Relaxed point defects in W5Re2C7 (Amm2)

Each is one defect in a periodic cell, named by the atoms that it adds and removes. Nearby atoms may have rearranged, and its site needn't be the most stable one. Unless it was free, the lattice is the bulk crystal's, which may come from another functional.

One C vacancy (C41Re12W30), relaxed in r2SCAN:
83
Lattice="-8.4427 0 -5.0277 -8.4427 0 5.0277 0 10.1592 -2.5139" pbc="T T T"
C -9.846 7.252 -5.879
C -7.036 7.251 -5.88
W -8.442 0 -5.018
Re -8.436 2.905 -5.024
W -8.438 5.805 -5.033
W -11.257 8.698 -5.027
W -8.442 8.7 -5.028
W -5.63 8.7 -5.028
C -9.849 2.911 -3.358
C -12.661 5.81 -3.359
C -9.851 5.806 -3.359
C -4.22 5.806 -3.359
C -9.849 0.003 -3.344
C -7.036 0.007 -3.341
C -7.036 2.933 -3.322
C -7.036 5.804 -3.334
C -12.667 8.699 -3.348
C -9.851 8.696 -3.346
C -7.036 8.699 -3.347
C -4.22 8.696 -3.346
W -11.259 1.461 -2.51
W -8.441 1.474 -2.502
W -5.63 1.474 -2.502
W -14.074 4.354 -2.536
W -11.26 4.353 -2.51
W -8.461 4.373 -2.498
W -5.61 4.373 -2.498
W -2.811 4.353 -2.51
Re -14.075 7.253 -2.524
Re -11.263 7.256 -2.52
Re -8.442 7.252 -2.516
Re -5.629 7.252 -2.516
Re -2.808 7.256 -2.52
C -7.036 7.232 -0.854
C -12.668 7.252 -0.851
C -15.478 1.462 -0.825
C -12.67 1.461 -0.826
C -9.862 1.459 -0.825
C -7.036 1.495 -0.815
C -4.209 1.459 -0.825
C -1.401 1.461 -0.826
C -15.478 4.348 -0.845
C -12.675 4.347 -0.841
C -9.842 4.337 -0.832
C -4.229 4.337 -0.832
C -1.396 4.347 -0.841
C -9.854 7.254 -0.845
C -4.217 7.254 -0.845
W -14.072 0 0.01
W -11.258 -0.001 0.009
W -8.441 0.001 0.008
W -5.63 0.001 0.008
W -2.813 -0.001 0.009
Re -14.078 2.905 0.004
Re -11.268 2.903 0.001
Re -8.459 2.889 0.004
Re -5.612 2.889 0.004
Re -2.803 2.903 0.001
W -14.076 5.805 -0.006
W -11.261 5.8 -0.008
W -8.46 5.802 -0.031
W -5.611 5.802 -0.031
W -2.81 5.8 -0.008
W -11.257 8.698 0.001
W -8.441 8.698 0
W -5.63 8.698 0
C -7.036 2.912 1.628
C -7.036 5.793 1.633
C -12.665 0.003 1.684
C -9.848 0 1.682
C -7.036 0.001 1.679
C -4.223 0 1.682
C -12.665 2.911 1.669
C -9.859 2.904 1.667
C -4.212 2.904 1.667
C -9.853 5.81 1.669
C -9.846 8.699 1.68
C -7.036 8.697 1.68
W -11.255 1.461 2.517
W -8.44 1.461 2.517
W -5.631 1.461 2.517
W -8.44 4.354 2.492
Re -8.438 7.253 2.504
